Relaxed structures: amorphous SiO2/HfO2 with an oxide layer of 75% Ba and 25% Pr

Each slab has the added oxide between SiO2 below and HfO2 above. Learned potentials melted, quenched and relaxed it. DFT then relaxed only its middle, for up to 12 steps.

A slab (Ba6Hf24O105Pr2Si24), relaxed in r2SCAN:
161
Lattice="10.5 0 0 0 10.5 0 0 0 29" pbc="T T F"
O 4.016 4.548 5.034
O 9.2 5.596 5.106
O 5.059 8.904 5.115
O 6.581 5.103 5.24
O 1.372 5.433 5.153
O 3.246 7.139 5.214
O 7.426 7.683 5.279
O 5.934 2.507 5.398
O 7.062 10.428 5.352
O 8.515 2.015 5.501
O 2.529 9.743 5.492
Si 2.9 5.617 5.621
O 0.161 3.307 5.674
Si 5.436 4.038 5.705
Si 7.759 6.128 5.688
O 0.315 0.647 5.804
Si 0.003 4.905 5.827
Si 3.629 8.592 5.785
Si 6.535 8.962 5.781
Si 7.073 1.446 5.932
Si 9.963 1.967 6.204
Si 1.467 10.311 6.577
O 2.956 5.472 7.247
O 5.168 4.098 7.321
O 7.894 6.068 7.299
O 0.84 8.974 7.295
O 10.377 5.223 7.426
O 3.792 8.636 7.421
O 6.391 8.9 7.42
O 7.075 1.338 7.55
O 2.117 0.875 7.651
O 9.82 1.981 7.824
O 5.305 6.587 7.78
Si 4.356 5.309 8.045
O 4.625 1.343 8.129
Si 5.158 8.145 8.163
Si 9.157 5.873 8.279
O 9.536 7.451 8.515
Si 10.414 8.758 8.611
Si 3.165 1.214 8.812
Si 6.087 1.382 8.807
O 9.489 10.08 8.833
Si 9.777 1.132 9.203
O 2.972 2.598 9.601
O 4.173 5.014 9.61
O 6.345 0.063 9.706
O 8.837 5.226 9.698
O 6.38 2.618 9.848
O 5.164 8.277 9.772
O 3.205 10.389 9.767
O 0.875 8.579 9.892
O 0.674 1.184 10.061
O 8.719 1.69 10.287
Si 3.26 3.932 10.52
Si 5.959 9.39 10.73
O 1.873 4.622 10.844
Si 7.445 2.327 11.09
Ba 6.408 5.896 11.239
Si 3.239 10.018 11.324
Pr 10.295 4.835 11.514
Si 0.866 8.503 11.493
O 7.088 8.616 11.494
Si 0.864 1.033 11.683
O 4.197 3.622 11.782
O 2.483 8.684 11.842
O 4.787 9.97 11.789
O 7.894 3.672 11.911
O 0.253 9.991 12.048
O 2.491 0.795 12.054
O 6.82 1.349 12.198
O 0.215 7.244 12.179
O 0.297 2.245 12.495
Pr 4.651 1.946 13.234
Ba 8.314 10.002 13.25
O 7.225 5.848 13.682
O 9.871 4.66 13.767
Hf 7.796 3.606 14.093
O 5.93 3.33 14.44
O 8.542 1.888 14.659
O 6.829 8.374 14.755
Si 7.478 6.882 14.9
O 9.168 7.021 15.023
Ba 1.837 8.145 15.001
O 3.346 2.122 15.134
Ba 0.657 2.481 15.145
Si 9.774 5.495 15.149
O 3.881 6.907 15.287
O 4.287 9.784 15.587
O 8.534 4.656 15.826
O 0.68 5.366 15.926
O 1.412 0.24 16.166
Hf 5.197 8.028 16.211
O 6.784 6.457 16.332
Ba 4.174 4.591 16.388
Hf 3.56 0.8 16.601
Ba 7.606 0.467 16.837
O 2.217 8.594 17.521
O 5.158 1.623 17.572
O 2.018 3.228 17.591
O 6.135 9.197 17.616
O 6.24 4.067 17.719
O 9.584 9.252 17.708
O 9.451 3.585 17.864
Hf 7.887 5.162 17.91
Hf 0.729 4.848 18.002
Hf 0.913 10.114 18.015
O 4.604 7.154 18.094
O 9.776 6.265 18.235
O 2.735 0.659 18.492
O 2.236 5.91 18.549
O 7.469 6.806 19.015
O 0.317 1.277 19.057
O 7.638 1.541 19.072
Hf 5.952 2.711 19.102
Hf 2.741 7.704 19.152
Hf 9.267 8.009 19.238
Hf 5.979 8.205 19.274
Hf 2.271 2.381 19.392
Hf 9.292 2.504 19.531
O 4.082 3.275 19.719
O 0.753 8.733 19.702
O 0.677 3.792 19.812
O 7.722 4.034 19.765
O 7.732 9.198 19.82
O 4.175 8.981 19.854
O 2.415 0.428 21.395
O 5.918 0.426 21.393
O 9.414 0.427 21.398
O 2.416 5.675 21.384
O 5.918 5.676 21.383
O 9.416 5.675 21.382
O 2.416 3.147 21.583
O 5.913 3.148 21.584
O 9.414 3.148 21.584
O 2.416 8.401 21.588
O 5.915 8.4 21.587
O 9.416 8.4 21.588
Hf 0.666 4.262 21.865
Hf 4.165 4.261 21.867
Hf 7.664 4.262 21.865
Hf 0.666 9.515 21.88
Hf 4.166 9.513 21.878
Hf 7.665 9.514 21.879
Hf 2.415 1.678 22.978
Hf 5.915 1.676 22.977
Hf 9.414 1.68 22.979
Hf 2.415 6.923 22.97
Hf 5.915 6.923 22.97
Hf 9.415 6.922 22.97
O 0.665 5.627 23.34
O 4.166 5.627 23.34
O 7.668 5.628 23.34
O 0.666 0.381 23.355
O 4.169 0.379 23.352
O 7.663 0.381 23.354
O 0.665 2.823 23.395
O 4.163 2.821 23.398
O 7.663 2.823 23.396
O 0.665 8.067 23.399
O 4.164 8.067 23.4
O 7.663 8.068 23.398

A slab (Ba6Hf24O105Pr2Si24), relaxed in r2SCAN:
161
Lattice="10.5 0 0 0 10.5 0 0 0 30" pbc="T T F"
O 6.726 3.791 5.392
O 4.233 2.712 5.462
O 1.91 1.123 5.851
O 9.252 4.657 5.888
Si 5.255 3.833 6.077
O 4.84 5.424 6.056
O 0.233 6.815 6.205
O 0.331 9.541 6.227
Si 3.357 1.663 6.378
Si 7.985 3.82 6.42
O 4.16 0.255 6.606
O 8.288 2.269 6.738
O 8.543 8.26 6.68
Si 10.364 5.351 6.843
Si 10.164 8.204 6.84
Si 1.011 0.326 6.953
O 1.026 4.237 6.986
O 6.202 9.382 7.079
O 4.175 7.852 7.212
Si 4.406 6.244 7.421
Si 4.647 9.438 7.459
O 10.489 1.35 7.658
O 2.946 2.609 7.659
O 5.408 3.419 7.673
Si 7.622 9.087 7.733
O 7.623 4.59 7.81
O 3.037 5.492 7.812
Si 8.918 1.454 7.976
Si 2.288 4.052 7.987
O 8.337 10.475 8.07
O 1.908 10.267 8.177
O 9.9 5.67 8.375
O 10.433 8.205 8.454
O 5.475 5.844 8.63
Si 6.268 4.406 8.663
O 4.267 9.809 9
O 7.386 8.302 9.118
O 8.599 2.178 9.374
Si 10.288 6.881 9.381
O 1.849 3.978 9.514
Si 2.782 10.45 9.514
O 6.744 3.788 10.098
O 3.155 1.367 10.22
O 1.06 6.384 10.338
Si 8.385 3.346 10.501
O 9.229 7.341 10.517
O 1.72 9.819 10.646
Si 2.061 5.07 10.672
Si 7.937 8.369 10.652
O 9.229 4.616 10.799
O 3.501 5.676 10.932
O 8.294 9.796 11.149
Si 3.566 1.055 11.787
O 6.959 7.613 11.779
O 4.489 10.262 11.781
O 8.366 2.559 11.998
O 1.66 4.173 11.977
Ba 3.266 7.974 12.059
Ba 5.553 4.849 12.184
Si 1.028 10.264 12.166
O 10.267 0.81 12.377
O 4.256 2.421 12.414
Ba 6.747 0.446 12.641
O 2.234 0.76 12.691
Ba 9.826 6.352 12.785
O 0.874 8.871 12.91
Si 9.532 2.067 13.072
Si 6.586 7.528 13.447
O 5.07 6.979 13.511
Si 1.5 3.97 13.566
O 0.068 3.166 13.676
O 7.572 6.36 14.014
Si 4.21 2.513 14.105
O 1.409 5.432 14.179
O 6.708 8.93 14.222
O 8.646 1.693 14.395
O 2.586 2.996 14.391
O 5.127 3.741 14.534
O 4.607 1.054 14.556
Pr 5.352 9.82 15.992
Si 8.43 1.636 16.061
Ba 6.497 5.262 16.107
Ba 1.876 6.511 16.337
O 7.117 0.801 16.375
Pr 1.499 1.947 16.499
O 9.76 0.795 16.629
O 8.466 3.132 16.773
O 4.392 7.563 16.767
O 3.418 0.561 16.912
O 0.653 4.039 16.859
Hf 9.715 4.123 18.22
O 8.3 5.838 18.28
O 5.498 9.488 18.449
O 2.72 2.526 18.489
O 3.002 5.671 18.51
O 0.308 6.038 18.477
O 0.273 9.114 18.526
O 8.231 9.093 18.496
O 0.003 2.144 18.624
O 5.296 2.327 18.649
O 5.521 5.563 18.584
Hf 9.531 0.241 18.667
Hf 4.206 7.513 18.741
O 3.02 9.176 18.688
Hf 4.006 0.554 18.786
Hf 9.382 7.477 18.997
Hf 4.091 4.014 19.092
O 7.92 3.781 19.726
O 7.914 0.692 19.803
Hf 6.94 5.61 19.986
Hf 6.762 9.273 19.997
Hf 6.682 2.241 20.108
Hf 1.413 2.316 20.104
Hf 1.571 5.766 20.093
Hf 1.608 9.203 20.107
O 2.595 0.598 20.24
O 0.156 4.087 20.336
O 2.694 7.424 20.335
O 7.945 7.394 20.369
O 5.47 7.59 20.396
O 0.105 0.406 20.489
O 2.711 4.019 20.523
O 5.44 0.467 20.563
O 5.468 4.022 20.615
O 0.163 7.501 20.588
O 1.318 2.256 22.196
O 6.568 2.259 22.195
O 1.316 5.747 22.197
O 6.567 5.749 22.197
O 1.314 9.247 22.193
O 6.564 9.252 22.192
O 4.041 2.249 22.396
O 9.289 2.25 22.39
O 4.038 5.747 22.396
O 9.289 5.749 22.393
O 4.036 9.245 22.39
O 9.287 9.251 22.384
Hf 5.15 0.497 22.677
Hf 10.402 0.5 22.675
Hf 5.155 3.999 22.683
Hf 10.405 4 22.68
Hf 5.15 7.497 22.679
Hf 10.401 7.499 22.676
Hf 2.566 2.246 23.783
Hf 7.816 2.248 23.779
Hf 2.565 5.744 23.785
Hf 7.816 5.749 23.782
Hf 2.563 9.243 23.78
Hf 7.815 9.249 23.776
O 1.268 0.501 24.149
O 6.519 0.503 24.149
O 3.708 0.491 24.203
O 8.96 0.497 24.201
O 1.271 3.999 24.158
O 3.714 3.995 24.209
O 6.522 4.002 24.159
O 8.964 3.998 24.203
O 1.268 7.496 24.152
O 3.709 7.496 24.207
O 6.52 7.504 24.15
O 8.961 7.502 24.201

A slab (Ba6Hf24O105Pr2Si24), relaxed in r2SCAN:
161
Lattice="10.5 0 0 0 10.5 0 0 0 30" pbc="T T F"
O 2.177 1.953 5.11
O 4.917 3.121 5.372
O 10.025 1.533 5.528
O 7.594 2.522 5.624
O 1.139 9.95 5.63
O 7.888 10.375 5.757
Si 1.027 1.058 5.888
Si 3.613 2.255 5.883
O 4.228 0.771 6.057
Si 8.544 1.323 6.173
Si 6.32 3.353 6.209
O 6.665 4.953 6.216
O 7.317 7.693 6.154
O 0.892 7.412 6.369
O 9.104 5.886 6.489
O 3.289 8.769 6.508
O 0.946 4.78 6.711
Si 1.653 8.799 6.677
Si 7.544 6.204 6.796
Si 7.343 9.203 6.757
Si 0.102 6.146 7.018
Si 4.272 9.977 7.026
O 5.803 9.532 7.149
O 3.107 3.1 7.183
O 1.308 1.248 7.494
O 6.145 2.661 7.687
Si 2.081 4.221 7.718
O 8.712 1.345 7.817
O 8.376 9.32 8.037
O 3.034 5.487 8.074
O 1.35 9.315 8.219
O 3.615 0.023 8.411
O 7.179 6.339 8.375
Si 2.012 0.276 8.605
O 10.498 6.438 8.598
Si 8.544 0.18 8.941
O 1.223 3.638 8.949
Si 5.596 3.011 9.181
O 5.151 4.568 9.152
Si 3.833 5.394 9.552
O 7.194 0.105 9.833
O 4.463 2.109 9.822
O 8.986 4.447 9.782
Si 9.879 5.802 9.937
O 9.732 0.609 9.987
Si 7.344 6.723 9.97
O 1.745 0.588 10.153
O 6.862 2.909 10.216
O 4.09 6.745 10.309
O 8.898 6.996 10.383
Si 1.423 4.026 10.493
O 6.574 8.055 10.461
O 2.986 4.397 10.66
Si 0.418 1.179 10.925
Si 7.845 3.992 10.905
O 0.591 5.359 10.919
O 6.98 5.447 10.969
Si 6.695 9.603 11.026
O 0.823 2.732 11.269
Ba 2.837 8.674 11.251
O 5.271 10.04 11.602
Pr 4.606 1.784 12.034
O 8.469 3.356 12.214
O 7.855 9.765 12.166
O 0.162 0.6 12.418
O 2.751 0.625 12.711
O 9.849 8.108 12.762
Ba 5.352 6.343 12.917
O 1.817 6.958 12.925
O 5.538 3.658 13.105
Si 8.468 8.778 13.361
Si 1.415 0.343 13.522
Si 0.67 7.779 13.678
O 7.4 7.659 13.756
Pr 8.594 1.644 13.871
O 1.321 9.289 13.926
Ba 1.159 4.68 14.513
O 8.863 9.812 14.568
O 1.114 1.252 14.811
O 6.546 1.743 15.029
O 3.633 2.493 15.013
Hf 5.325 3.497 15.049
O 3.761 5.174 14.99
O 0.203 7.154 15.09
O 9.393 3.078 15.357
O 6.091 5.431 15.759
O 4.486 7.594 15.942
Si 4.561 6.003 16.13
O 2.887 10.008 16.057
Hf 2.622 1.419 16.293
Ba 8.082 7.176 16.287
Ba 0.263 9.483 16.568
O 6.142 9.753 16.871
Hf 6.484 1.193 17.047
O 0.761 4.266 17.001
O 5.816 3.133 17.077
Hf 4.259 9.136 17.192
Hf 9.625 3.263 17.281
O 4.204 1.035 17.625
O 8.453 1.383 17.628
O 1.099 1.548 17.623
O 8.266 4.648 17.637
O 4.309 5.433 17.621
Hf 6.324 4.803 18.162
O 9.848 7.86 18.25
O 2.806 8.149 18.281
O 6.441 6.93 18.43
Ba 1.945 5.572 18.664
O 6.378 1.204 19.195
O 4.833 9.516 19.481
Hf 1.123 1.479 19.635
O 9.886 2.684 19.637
Hf 8.351 1.019 19.69
Hf 4.392 1.147 19.664
O 10.242 10.437 19.748
O 2.862 2.697 19.803
O 6.278 3.819 19.798
O 7.861 9.556 19.936
O 2.59 0.053 20.024
Hf 6.386 8.089 19.998
Hf 9.702 8.407 20.057
Hf 2.993 8.554 20.196
O 8.152 7.066 20.516
O 4.529 7.154 20.51
O 1.149 7.451 20.482
O 1.121 4.608 21.263
O 8.125 1.922 21.532
O 4.54 4.534 21.517
O 8.165 4.506 21.51
O 4.676 1.932 21.555
O 1.056 2.064 21.646
Hf 2.849 3.553 21.825
Hf 6.352 3.649 21.796
Hf 9.87 3.571 21.823
O 2.844 8.001 22.23
O 6.346 8 22.224
O 9.858 7.997 22.228
Hf 1.115 6.463 22.428
Hf 4.615 6.467 22.426
Hf 8.12 6.464 22.426
O 2.849 0.071 22.906
O 6.354 0.073 22.894
O 9.849 0.067 22.909
O 2.864 5.478 22.925
O 6.365 5.481 22.923
O 9.864 5.474 22.933
Hf 4.596 1.172 23.443
Hf 1.094 1.17 23.453
Hf 8.097 1.172 23.455
O 2.854 2.508 23.608
O 6.353 2.508 23.61
O 9.855 2.504 23.626
Hf 2.851 8.903 24.035
Hf 6.352 8.908 24.03
Hf 9.855 8.9 24.036
O 1.105 7.649 24.173
O 4.605 7.653 24.167
O 8.105 7.655 24.164
O 4.607 10.094 24.746
O 1.101 10.09 24.755
O 8.095 10.093 24.755

A slab (Ba6Hf24O105Pr2Si24), relaxed in r2SCAN:
161
Lattice="10.5 0 0 0 10.5 0 0 0 30" pbc="T T F"
O 4.544 0.043 5.54
O 7.251 0.693 5.456
O 0.292 7.362 5.487
O 1.915 9.595 5.612
O 9.718 9.804 5.572
O 3.735 7.748 5.681
O 5.562 2.706 5.93
O 0.119 4.393 5.905
Si 5.759 1.071 6.093
Si 0.486 8.895 6.056
Si 3.477 9.357 6.062
Si 8.717 0.44 6.188
O 9.642 1.796 6.186
O 4.323 5.068 6.186
Si 0.344 5.976 6.383
Si 3.5 6.407 6.643
Si 5.507 4.121 6.802
Si 10.071 3.192 6.899
O 6.832 5.11 6.933
O 1.92 6.02 6.861
O 9.479 6.137 7.313
O 5.866 0.78 7.689
O 8.721 3.647 7.664
O 0.529 8.757 7.691
O 3.595 9.379 7.69
O 8.28 10.356 7.66
Si 8.234 5.179 7.801
O 0.654 3.058 8.115
O 4.152 6.838 8.07
O 6.113 8.684 8.076
O 3.067 1.87 8.34
O 5.189 3.599 8.31
Si 6.819 10.139 8.343
Si 4.563 8.34 8.494
O 0.574 0.648 8.687
Si 4.527 2.216 8.846
Si 1.466 1.993 9.033
Si 0.458 9.596 9.063
O 7.927 5.62 9.323
O 1.745 8.922 9.747
O 6.919 0.088 9.888
O 4.367 8.601 10.043
O 9.735 9.123 10.041
O 5.044 1.807 10.248
O 1.64 2.513 10.48
O 10.195 6.447 10.668
Si 8.619 5.895 10.776
Si 2.932 8.906 10.829
Si 6.298 1.059 11.095
Si 9.75 7.981 11.218
O 8.172 7.387 11.402
O 7.301 2.265 11.512
O 2.977 10.31 11.503
Ba 2.299 4.606 11.643
O 8.454 4.62 11.709
O 2.696 7.553 11.686
O 5.72 0.232 12.294
Si 7.518 3.526 12.575
O 10.46 8.44 12.56
O 6.057 4.256 12.732
O 4.622 6.418 12.892
Si 3.168 7.208 13.244
O 3.059 2.773 13.308
Pr 3.574 0.367 13.55
Ba 6.537 8.581 13.516
O 2.122 6.103 13.722
Si 5.495 5.373 13.809
O 8.203 3.173 13.956
O 3.509 8.527 14.047
Si 10.415 9.234 14.053
O 8.98 9.971 14.092
O 1.173 10.29 14.227
Ba 10.424 2.01 14.747
O 6.623 6.086 14.663
Si 3.457 3.295 14.793
O 4.442 4.627 14.819
O 5.356 10.197 15.221
O 4.609 2.199 15.307
O 0.061 8.227 15.326
O 2.131 3.466 15.647
Ba 1.12 5.783 16.012
Si 4.972 0.864 16.256
Ba 6.647 3.917 16.567
Ba 8.165 9.679 16.586
Pr 1.756 9.395 16.71
O 10.144 0.833 16.931
O 3.508 0.635 16.96
O 6.348 1.261 17.038
O 2.794 7.301 17.071
O 0.665 8.248 18.509
O 8.302 2.7 18.603
O 1.406 2.663 18.692
O 4.867 2.703 18.71
O 5.036 5.395 18.68
O 8.329 5.444 18.748
O 8.289 7.952 18.747
O 1.502 0.145 18.774
O 1.285 5.594 18.814
Hf 3.325 6.678 18.85
O 5.048 7.908 18.777
O 8.285 0.181 18.882
Hf 10.139 1.442 18.864
O 4.908 0.181 19.026
Hf 3.146 1.442 19.083
Hf 6.591 1.443 19.165
Hf 6.642 6.747 19.293
Hf 10.017 6.772 19.27
Hf 1.373 4.053 20.237
O 2.978 8.164 20.183
Hf 4.837 4.04 20.293
Hf 8.389 3.999 20.269
Hf 1.261 9.316 20.296
O 10.108 2.93 20.411
Hf 4.821 9.263 20.355
Hf 8.338 9.331 20.381
O 3.113 2.898 20.542
O 6.624 2.928 20.559
O 10.131 0.185 20.658
O 3.181 5.42 20.657
O 6.629 8.151 20.716
O 3.067 0.152 20.783
O 6.647 0.166 20.824
O 6.607 5.431 20.796
O 10.074 5.407 20.787
O 10.046 8.103 20.758
O 1.358 4.269 22.444
O 4.858 4.266 22.442
O 8.355 4.269 22.445
O 1.359 9.519 22.441
O 4.856 9.515 22.442
O 8.355 9.518 22.439
O 1.358 1.545 22.637
O 4.857 1.542 22.637
O 8.356 1.545 22.636
O 1.356 6.794 22.635
O 4.857 6.791 22.636
O 8.356 6.793 22.636
Hf 3.106 0.428 22.928
Hf 6.606 0.428 22.927
Hf 10.107 0.431 22.923
Hf 3.106 5.678 22.925
Hf 6.606 5.678 22.927
Hf 10.106 5.679 22.928
Hf 1.358 3.014 24.027
Hf 4.858 3.013 24.025
Hf 8.357 3.013 24.027
Hf 1.358 8.264 24.023
Hf 4.857 8.261 24.026
Hf 8.357 8.264 24.023
O 3.108 4.305 24.398
O 6.604 4.304 24.399
O 10.107 4.307 24.4
O 3.106 7.113 24.45
O 3.106 9.555 24.399
O 6.607 9.555 24.398
O 10.106 9.557 24.393
O 3.107 1.864 24.454
O 6.607 1.864 24.453
O 10.107 1.866 24.451
O 6.607 7.114 24.452
O 10.107 7.117 24.451

A slab (Ba6Hf24O105Pr2Si24), relaxed in r2SCAN:
161
Lattice="10.5 0 0 0 10.5 0 0 0 30" pbc="T T F"
O 6.674 5.241 5.432
O 9.338 4.465 5.573
O 5.724 2.921 5.676
O 8.583 6.984 5.662
O 5.652 0.36 5.806
O 0.932 2.723 5.949
O 3.814 4.537 5.887
O 0.122 8.522 5.904
O 7.84 9.416 5.9
O 1.144 0.239 6.147
Si 5.435 4.437 6.131
Si 8.158 5.497 6.062
O 5.369 8.294 6.052
O 3.397 1.702 6.239
O 3.029 6.829 6.268
Si 9.041 8.372 6.318
Si 5.002 1.686 6.422
Si 0.051 3.935 6.527
Si 6.322 9.556 6.466
Si 1.845 1.586 6.649
O 1.177 5.092 6.749
Si 2.759 5.348 6.85
O 2.973 9.179 6.793
Si 1.333 9.261 6.75
Si 4.019 7.942 6.884
O 5.596 4.886 7.693
O 8.157 5.403 7.689
O 9.838 3.473 7.921
O 8.956 8.503 7.94
O 5.412 1.902 7.967
O 6.14 9.698 8.084
O 1.737 1.59 8.269
O 4.577 7.365 8.32
O 0.969 8.95 8.307
O 3.217 5.222 8.432
Si 8.679 4.283 8.74
Si 4.744 5.787 8.746
O 9.903 0.354 9.002
Si 9.995 9.21 8.952
O 7.448 3.324 9.198
Si 6.129 2.372 9.343
Si 0.801 1.137 9.51
O 4.02 9.965 9.539
Si 5.668 9.997 9.596
O 0.841 6.16 9.936
O 6.456 0.897 10
O 9.136 4.882 10.169
O 5.466 5.749 10.152
O 0.474 2.4 10.435
O 5.081 3.032 10.361
O 10.007 8.584 10.409
O 1.711 0.192 10.489
Si 2.923 9.662 10.709
Si 0.691 7.554 10.794
O 2.15 8.21 10.891
O 6.065 9.055 10.854
Si 10.377 5.369 11.045
O 2.794 3.268 11.587
Si 1.232 2.814 11.85
Si 5.746 5.926 11.775
Si 4.416 3.151 11.863
O 10.459 6.732 12.036
O 0.484 4.287 12.057
O 3.81 9.707 12.067
O 4.748 7.207 12.161
O 7.186 6.086 12.334
Si 5.19 8.774 12.266
O 4.838 4.665 12.403
Ba 7.401 0.896 12.79
O 4.851 2.064 12.919
O 1.042 1.857 13.05
Ba 2.564 5.934 13.258
O 6.009 9.247 13.525
O 9.092 10.387 13.997
Ba 2.773 0.677 14.39
O 3.206 7.905 14.437
Ba 8.574 7.877 14.428
O 0.61 7.275 14.926
Si 2.042 7.728 15.597
Pr 9.486 0.838 16.019
Ba 5.409 3.789 16.008
O 3.274 2.47 16.053
O 0.492 2.726 16.207
Ba 5.202 8.845 16.175
Pr 10.458 5.058 16.296
O 2.416 6.282 16.336
O 2.211 9.188 16.322
O 7.765 2.403 16.38
O 8.336 5.98 16.358
O 7.701 9.662 16.468
Hf 1.968 2.402 17.561
O 0.912 0.56 17.819
O 3.536 0.711 18.136
O 1.391 4.411 18.059
O 4.033 4.59 18.086
O 6.549 7.699 18.088
O 9.268 4.341 18.241
O 6.674 4.379 18.162
O 3.847 7.877 18.205
O 1.287 7.71 18.282
O 9.132 7.795 18.272
O 8.779 0.791 18.352
Hf 7.901 2.727 18.359
Hf 7.836 6.088 18.414
Hf 7.843 9.366 18.425
Hf 2.329 9.508 18.446
Hf 2.595 6.074 18.501
O 6.168 2.244 19.26
O 6.102 9.783 19.387
O 1.031 2.437 19.607
Hf 10.326 0.783 19.737
Hf 4.748 0.869 19.75
Hf 5.158 4.302 19.676
Hf 5.172 7.8 19.727
Hf 0.07 4.243 19.812
Hf 10.44 7.735 19.813
O 6.298 6.069 19.937
O 1.121 5.979 20.029
O 0.992 9.604 19.964
O 3.845 2.648 20.245
O 9.024 2.609 20.197
O 3.802 6.102 20.189
O 9.049 6.057 20.181
O 3.685 9.532 20.206
O 8.978 9.52 20.224
O 4.929 0.809 21.864
O 10.181 0.818 21.869
O 4.924 4.313 21.859
O 10.175 4.327 21.866
O 4.931 7.808 21.867
O 10.183 7.832 21.876
O 2.4 0.816 22.061
O 7.65 0.817 22.065
O 2.394 4.316 22.052
O 7.647 4.322 22.059
O 2.401 7.819 22.064
O 7.653 7.821 22.071
Hf 3.511 2.567 22.341
Hf 8.76 2.571 22.346
Hf 3.514 6.065 22.343
Hf 3.516 9.566 22.348
Hf 8.765 6.071 22.355
Hf 8.769 9.571 22.36
Hf 0.926 4.319 23.449
Hf 6.172 4.315 23.447
Hf 0.927 0.82 23.454
Hf 6.176 0.814 23.452
Hf 0.932 7.821 23.459
Hf 6.178 7.813 23.456
O 4.875 2.566 23.818
O 10.126 2.578 23.82
O 4.879 6.058 23.821
O 10.134 6.075 23.829
O 4.881 9.562 23.825
O 10.132 9.579 23.84
O 2.07 2.57 23.871
O 7.317 2.567 23.871
O 2.076 6.065 23.87
O 7.322 6.064 23.88
O 2.076 9.571 23.876
O 7.322 9.567 23.882

A slab (Ba6Hf24O105Pr2Si24), relaxed in r2SCAN:
161
Lattice="10.5 0 0 0 10.5 0 0 0 30" pbc="T T F"
O 9.456 5.36 5.486
O 6.75 5.894 5.507
O 4.896 7.964 5.481
O 4.37 0.25 5.782
O 0.571 7.324 5.782
O 1.628 4.806 5.868
O 4.18 5.397 5.939
O 2.514 9.02 5.883
Si 5.356 6.507 6.1
O 6.089 2.103 6.248
O 3.513 2.834 6.227
Si 0.357 5.767 6.221
Si 4.083 9.208 6.206
O 0.042 10.028 6.236
Si 8.049 5.33 6.312
Si 1.043 8.726 6.442
Si 3.06 4.377 6.54
Si 4.574 1.642 6.6
O 7.927 3.803 6.821
O 8.487 1.21 7.017
Si 7.349 2.369 7.229
Si 9.803 0.37 7.44
O 8.207 6.273 7.633
O 5.62 6.753 7.683
O 0.142 5.611 7.842
O 4.476 9.098 7.787
O 1.114 8.47 8.034
O 0.369 1.413 8.144
O 4.504 1.344 8.204
O 2.906 4.525 8.164
Si 4.758 7.742 8.62
O 9.441 9.755 8.568
Si 9.351 6.058 8.747
O 6.78 2.412 8.765
O 3.315 7.041 8.787
Si 0.017 8.71 9.192
Si 5.556 1.551 9.43
Si 3.085 5.549 9.413
O 0.477 3.515 9.637
O 8.638 4.962 9.622
O 9.706 7.365 9.58
Si 0.3 1.906 9.736
O 5.577 8.018 9.939
O 5.902 0.164 10.223
O 1.7 5.699 10.299
O 4.34 5.088 10.392
O 9.399 1.616 10.537
O 4.929 2.527 10.579
O 0.666 9.23 10.585
O 1.482 1.48 10.825
Si 0.765 4.499 10.868
Si 5.981 9.172 11.001
O 6.921 4.124 11.145
Si 5.282 3.996 11.245
Si 8.238 5.045 11.16
O 7.539 8.884 11.374
O 9.833 4.806 11.683
O 1.709 3.837 12.006
O 7.742 6.335 11.981
Si 9.207 1.41 12.188
Si 0.175 9.18 12.154
Si 1.529 2.207 12.328
O 9.813 7.81 12.333
O 5.045 9.071 12.27
Si 8.185 7.853 12.453
O 9.621 10.364 12.469
O 5.003 4.005 12.806
Ba 4.854 0.995 12.927
O 7.87 1.919 12.873
O 10.477 2.225 12.88
O 1.397 9.18 13.198
O 2.571 1.797 13.406
Ba 4.15 6.487 13.678
O 7.737 8.113 13.954
Ba 0.163 4.789 14.193
Pr 6.867 3.433 14.645
Si 1.242 9.044 14.885
O 2.415 5.044 15.249
O 2.115 7.708 15.237
O 10.159 8.74 15.204
O 5.551 1.754 15.277
O 5.385 5.048 15.359
O 8.366 5.568 15.399
O 1.73 10.367 15.642
Hf 8.476 7.556 15.779
O 9.755 3.218 15.992
Ba 3.14 2.652 16.179
O 6.486 7.594 16.256
Ba 10.028 0.709 16.649
Hf 2.061 6.275 16.745
Ba 5.936 10.087 16.7
O 10.277 6.416 16.904
Hf 5.905 5.813 17.035
O 7.179 3.796 17.104
Hf 9.098 4.603 17.194
O 3.992 6.814 17.441
O 8.667 8.707 17.531
O 1.574 4.601 17.835
O 7.591 1.191 18.103
O 7.768 6.058 18.153
O 4.657 1.566 18.325
O 4.926 4.443 18.292
O 1.61 7.718 18.265
O 1.144 1.889 18.573
Hf 6.306 2.679 18.644
Hf 10.105 7.757 18.588
Hf 3.482 8.077 19.033
O 5.142 9.319 19.092
O 9.609 4.334 19.213
O 10.357 9.647 19.255
Hf 1.123 3.679 19.448
O 2.678 9.723 19.793
Pr 8.123 10.388 19.902
Hf 4.399 0.485 20.023
Hf 1.079 0.508 20.087
Hf 7.924 5.544 20.113
O 6.556 4.005 20.178
Hf 4.553 5.075 20.206
O 2.844 4.165 20.275
O 9.484 6.993 20.335
O 3.355 6.789 20.433
O 6.224 1.366 20.476
O 6.26 6.604 20.53
O 9.829 1.44 20.604
O 2.788 1.575 20.642
O 1.064 0.279 22.211
O 4.574 0.279 22.212
O 8.065 0.278 22.215
O 1.064 5.53 22.211
O 4.571 5.53 22.213
O 8.065 5.527 22.215
O 1.063 2.803 22.404
O 4.566 2.804 22.405
O 8.063 2.802 22.411
O 1.066 8.054 22.403
O 4.568 8.054 22.407
O 8.066 8.053 22.409
Hf 2.816 1.69 22.695
Hf 6.315 1.687 22.7
Hf 9.813 1.688 22.698
Hf 2.816 6.94 22.695
Hf 6.317 6.937 22.699
Hf 9.815 6.939 22.697
Hf 1.065 4.274 23.793
Hf 4.566 4.274 23.795
Hf 8.064 4.273 23.798
Hf 1.067 9.524 23.793
Hf 4.569 9.524 23.796
Hf 8.067 9.523 23.798
O 2.817 0.316 24.163
O 6.316 0.314 24.174
O 9.816 0.316 24.17
O 2.813 3.126 24.219
O 6.312 3.123 24.225
O 9.816 3.125 24.222
O 2.814 5.566 24.165
O 6.315 5.564 24.172
O 9.814 5.566 24.169
O 2.816 8.376 24.22
O 6.317 8.373 24.224
O 9.819 8.375 24.221
